Relaxed crystal structures

CuAl2O4 (I41/amd), relaxed in r2SCAN+U+rVV10:
{"group": "I4_1/amd", "origin": 2, "cell": {"a": 5.845, "c": 7.605}, "sites": [["Cu", "4a", 0, 0.75, 0.125], ["Al", "8d", 0, 0, 0.5], ["O", "16h", 0, 0.0378, 0.2528]]}

Cu3O2(O2) (P21/c), relaxed in r2SCAN+U+rVV10:
{"group": "P2_1/c", "cell": {"a": 7.092, "b": 3.75, "c": 5.243, "beta": 97.71}, "sites": [["Cu", "2a", 0, 0, 0], ["Cu", "4e", 0.3021, 0.5, 0.1205], ["O", "4e", 0.1508, 0.6814, 0.8109], ["O", "4e", 0.4559, 0.154, 0.9326]]}

Cu3O2(O2) (C2/c), relaxed in r2SCAN+U+rVV10:
{"group": "C2/c", "cell": {"a": 16.26, "b": 3.369, "c": 5.19, "beta": 100.38}, "sites": [["Cu", "4d", 0.25, 0.25, 0.5], ["Cu", "8f", 0.1045, 0.229, -0.0003], ["O", "8f", 0.1789, 0.9032, 0.2525], ["O", "8f", 0.045, 0.347, 0.2835]]}

Cu3O2(O2) (P-1), relaxed in r2SCAN+U+rVV10:
{"group": "P-1", "cell": {"a": 2.947, "b": 6.141, "c": 8.479, "alpha": 78.95, "beta": 84.07, "gamma": 81.5}, "sites": [["Cu", "1a", 0, 0, 0], ["Cu", "1e", 0.5, 0.5, 0], ["Cu", "2i", 0.2037, 0.1969, 0.3084], ["Cu", "2i", 0.6438, 0.6891, 0.2689], ["O", "2i", 0.5366, 0.7894, 0.0452], ["O", "2i", 0.6622, 0.3921, 0.226], ["O", "2i", 0.791, 0.9691, 0.3312], ["O", "2i", 0.9325, 0.7614, 0.4426]]}

Cu18O17(O2) (P1), relaxed in r2SCAN+U+rVV10:
{"group": "P1", "cell": {"a": 2.899, "b": 5.616, "c": 23.526, "alpha": 94.81, "beta": 87.01, "gamma": 87.98}, "sites": [["Cu", "1a", 0, 0, 0], ["Cu", "1a", 0.4946, 0.4926, -0.001], ["Cu", "1a", 0.1606, 0.2392, 0.1075], ["Cu", "1a", 0.6604, 0.7403, 0.1075], ["Cu", "1a", 0.3253, 0.4885, 0.2165], ["Cu", "1a", 0.8255, 0.9885, 0.2166], ["Cu", "1a", 0.4897, 0.7368, 0.3255], ["Cu", "1a", -0.01, 0.2369, 0.3255], ["Cu", "1a", 0.6539, 0.9852, 0.4345], ["Cu", "1a", 0.1542, 0.4854, 0.4345], ["Cu", "1a", 0.8182, 0.2337, 0.5434], ["Cu", "1a", 0.3188, 0.7336, 0.5436], ["Cu", "1a", -0.0158, 0.4818, 0.6526], ["Cu", "1a", 0.4875, 0.9831, 0.6522], ["Cu", "1a", 0.1609, 0.7351, 0.7601], ["Cu", "1a", 0.675, 0.2286, 0.7615], ["Cu", "1a", 0.4544, 1.032, 0.8825], ["Cu", "1a", -0.0978, 0.4917, 0.8623], ["O", "1a", 0.4936, 0.8179, 0.0324], ["O", "1a", 0.6597, 0.0676, 0.1414], ["O", "1a", 0.8247, 0.3158, 0.2503], ["O", "1a", -0.0109, 0.5642, 0.3593], ["O", "1a", 0.1533, 0.8125, 0.4683], ["O", "1a", 0.3175, 0.0609, 0.5771], ["O", "1a", 0.4833, 0.3091, 0.6865], ["O", "1a", 0.6561, 0.558, 0.7921], ["O", "1a", 0.5112, 0.1721, 0.9653], ["O", "1a", 0.6612, 0.4124, 0.0741], ["O", "1a", 0.8257, 0.6615, 0.183], ["O", "1a", 0.9901, 0.9098, 0.2921], ["O", "1a", 0.1543, 0.1582, 0.4011], ["O", "1a", 0.3188, 0.4067, 0.51], ["O", "1a", 0.4848, 0.655, 0.6191], ["O", "1a", 0.6654, 0.907, 0.7274], ["O", "1a", 0.934, 0.1547, 0.8363], ["O", "1a", 0.0681, 0.7926, 0.911], ["O", "1a", 0.2809, 0.5626, 0.9245]]}

Cu7Al2O10 (P-1), relaxed in r2SCAN+U+rVV10:
{"group": "P-1", "cell": {"a": 2.884, "b": 5.643, "c": 23.64, "alpha": 94.36, "beta": 92.22, "gamma": 89.25}, "sites": [["Cu", "1a", 0, 0, 0], ["Cu", "1e", 0.5, 0.5, 0], ["Cu", "2i", 0.2377, 0.248, 0.1086], ["Cu", "2i", 0.7365, 0.7476, 0.1082], ["Cu", "2i", 0.4707, 0.4973, 0.2175], ["Cu", "2i", 0.9622, 0.9925, 0.217], ["Cu", "2i", 0.6677, 0.7347, 0.3297], ["Cu", "2i", 0.1477, 0.2403, 0.3258], ["Al", "2i", 0.7386, 0.0978, 0.4339], ["Al", "2i", 0.2329, 0.604, 0.4508], ["O", "2i", 0.5175, 0.825, 0.0331], ["O", "2i", 0.7199, 0.4224, 0.0752], ["O", "2i", 0.7555, 0.0729, 0.1417], ["O", "2i", 0.9518, 0.668, 0.1832], ["O", "2i", 0.9898, 0.3221, 0.2508], ["O", "2i", 0.1458, 0.9028, 0.2914], ["O", "2i", 0.1898, 0.5655, 0.3684], ["O", "2i", 0.227, 0.0886, 0.3934], ["O", "2i", 0.736, 0.8208, 0.4611], ["O", "2i", 0.7397, 0.3926, 0.4626]]}

Cu7Al2O10 (C2/m), relaxed in r2SCANh:
{"group": "C2/m", "cell": {"a": 47.638, "b": 2.886, "c": 5.669, "beta": 93.62}, "sites": [["Cu", "2a", 0, 0, 0], ["Cu", "2d", 0, 0.5, 0.5], ["Cu", "4i", 0.0546, 0, 0.2488], ["Cu", "4i", 0.1094, 0, 0.495], ["Cu", "4i", 0.1638, 0, 0.7444], ["Cu", "4i", 0.3339, 0, 0.7593], ["Cu", "4i", 0.3902, 0, 0.0003], ["Cu", "4i", 0.4452, 0, 0.2508], ["Al", "4i", 0.2257, 0, 0.1052], ["Al", "4i", 0.2824, 0, 0.3984], ["O", "4i", 0.0157, 0, 0.3225], ["O", "4i", 0.039, 0, 0.9261], ["O", "4i", 0.0705, 0, 0.5716], ["O", "4i", 0.0935, 0, 0.1726], ["O", "4i", 0.1257, 0, 0.8222], ["O", "4i", 0.1475, 0, 0.4092], ["O", "4i", 0.1848, 0, 0.069], ["O", "4i", 0.1977, 0, 0.5967], ["O", "4i", 0.2684, 0, 0.1056], ["O", "4i", 0.2695, 0, 0.6783]]}

Cu7Al2O10 (P-1), relaxed in r2SCAN+U+rVV10:
{"group": "P-1", "cell": {"a": 2.866, "b": 5.846, "c": 22.844, "alpha": 86.32, "beta": 92.74, "gamma": 88.61}, "sites": [["Cu", "1a", 0, 0, 0], ["Cu", "1e", 0.5, 0.5, 0], ["Cu", "2i", 0.2289, 0.197, 0.11], ["Cu", "2i", 0.7286, 0.6967, 0.1097], ["Cu", "2i", 0.4589, 0.3943, 0.2205], ["Cu", "2i", 0.9528, 0.8912, 0.2197], ["Cu", "2i", 0.6702, 0.5839, 0.3334], ["Cu", "2i", 0.1622, 0.0845, 0.33], ["Al", "2i", 0.8201, 0.8902, 0.4465], ["Al", "2i", 0.2538, 0.3873, 0.4509], ["O", "2i", 0.5223, 0.8023, 0.0303], ["O", "2i", 0.7064, 0.3943, 0.0794], ["O", "2i", 0.7515, -0.0008, 0.1405], ["O", "2i", 0.935, 0.589, 0.1887], ["O", "2i", 0.9831, 0.1966, 0.2515], ["O", "2i", 0.1427, 0.7748, 0.2977], ["O", "2i", 0.2003, 0.3845, 0.3693], ["O", "2i", 0.2973, 0.9246, 0.4025], ["O", "2i", 0.7437, 0.5866, 0.4575], ["O", "2i", 0.7833, 0.1725, 0.4749]]}

Cu7Al2O10 (C2/m), relaxed in PBEsol:
{"group": "C2/m", "cell": {"a": 46.606, "b": 2.897, "c": 5.784, "beta": 91.94}, "sites": [["Cu", "2a", 0, 0, 0], ["Cu", "2d", 0, 0.5, 0.5], ["Cu", "4i", 0.0545, 0, 0.2533], ["Cu", "4i", 0.1091, 0, 0.5056], ["Cu", "4i", 0.1641, 0, 0.7634], ["Cu", "4i", 0.3343, 0, 0.7447], ["Cu", "4i", 0.3904, 0, -0.007], ["Cu", "4i", 0.4452, 0, 0.2454], ["Al", "4i", 0.2259, 0, 0.113], ["Al", "4i", 0.2807, 0, 0.3889], ["O", "4i", 0.0142, 0, 0.3165], ["O", "4i", 0.0404, 0, 0.9372], ["O", "4i", 0.0689, 0, 0.5699], ["O", "4i", 0.0947, 0, 0.1889], ["O", "4i", 0.1241, 0, 0.8237], ["O", "4i", 0.1476, 0, 0.4229], ["O", "4i", 0.1843, 0, 0.0905], ["O", "4i", 0.1986, 0, 0.6044], ["O", "4i", 0.2692, 0, 0.0931], ["O", "4i", 0.2672, 0, 0.6713]]}

Cu7Al2O10 (P-1), relaxed in r2SCAN+U+rVV10:
{"group": "P-1", "cell": {"a": 2.885, "b": 5.626, "c": 47.378, "alpha": 93.91, "beta": 91.53, "gamma": 89.35}, "sites": [["Cu", "2i", 0.1125, 0.1218, 0.027], ["Cu", "2i", 0.6125, 0.6218, 0.027], ["Cu", "2i", 0.3375, 0.3655, 0.0811], ["Cu", "2i", 0.8375, 0.8655, 0.0811], ["Cu", "2i", 0.5626, 0.6091, 0.1352], ["Cu", "2i", 0.0626, 0.1091, 0.1352], ["Cu", "2i", 0.7877, 0.8529, 0.1893], ["Cu", "2i", 0.2874, 0.3527, 0.1893], ["Cu", "2i", 0.0121, 0.0965, 0.2436], ["Cu", "2i", 0.5109, 0.5963, 0.2434], ["Cu", "2i", 0.2309, 0.3417, 0.2979], ["Cu", "2i", 0.722, 0.8368, 0.2978], ["Cu", "2i", 0.4096, 0.5746, 0.3542], ["Cu", "2i", 0.8903, 0.0821, 0.352], ["Al", "2i", 0.4676, 0.9349, 0.4059], ["Al", "2i", 0.9614, 0.4468, 0.4148], ["Al", "2i", 0.4835, 0.2244, 0.4622], ["Al", "2i", 0.9911, 0.738, 0.4774], ["O", "2i", 0.6261, 0.9461, 0.0437], ["O", "2i", 0.8511, 0.1898, 0.0978], ["O", "2i", 0.0762, 0.4334, 0.1519], ["O", "2i", 0.3013, 0.6771, 0.206], ["O", "2i", 0.5262, 0.9208, 0.2602], ["O", "2i", 0.7458, 0.1657, 0.3146], ["O", "2i", 0.5989, 0.2975, 0.0104], ["O", "2i", 0.824, 0.5412, 0.0645], ["O", "2i", 0.049, 0.7848, 0.1186], ["O", "2i", 0.2741, 0.0285, 0.1727], ["O", "2i", 0.4981, 0.2716, 0.2268], ["O", "2i", 0.7161, 0.5134, 0.2808], ["O", "2i", 0.8923, 0.7441, 0.335], ["O", "2i", 0.9271, 0.4038, 0.3735], ["O", "2i", 0.9599, 0.9335, 0.386], ["O", "2i", 0.4613, 0.6537, 0.4183], ["O", "2i", 0.467, 0.2276, 0.4215], ["O", "2i", 0.5001, 0.7464, 0.4985], ["O", "2i", 0.9843, 0.0023, 0.4595], ["O", "2i", 0.9808, 0.452, 0.4589]]}

Cu7Al2O10 (P-1), relaxed in r2SCAN+U+rVV10:
{"group": "P-1", "cell": {"a": 2.836, "b": 6.274, "c": 22.226, "alpha": 80.59, "beta": 86.93, "gamma": 76.38}, "sites": [["Cu", "2i", 0.0712, 0.0955, 0.0531], ["Cu", "2i", 0.571, 0.5955, 0.0531], ["Cu", "2i", 0.1994, 0.2856, 0.159], ["Cu", "2i", 0.6958, 0.7864, 0.1589], ["Cu", "2i", 0.3463, 0.4755, 0.2633], ["Cu", "2i", 0.8656, -0.0269, 0.2648], ["Cu", "2i", 1.0654, 0.1807, 0.3669], ["Al", "2i", 0.5453, 0.6579, 0.3759], ["Al", "2i", 0.8841, 0.8484, 0.4703], ["O", "2i", 0.6722, 0.8774, 0.0712], ["O", "2i", 0.8004, 0.0671, 0.177], ["O", "2i", 0.9556, 0.2537, 0.2795], ["O", "2i", 0.4706, 0.3132, 0.0346], ["O", "2i", 0.5982, 0.5038, 0.1407], ["O", "2i", 0.7367, 0.6974, 0.2471], ["O", "2i", 0.9578, 0.8791, 0.3554], ["O", "2i", 0.1407, 0.4782, 0.3663], ["O", "2i", 0.4871, 0.6825, 0.4549], ["O", "2i", 0.2089, 0.0837, 0.4531]]}
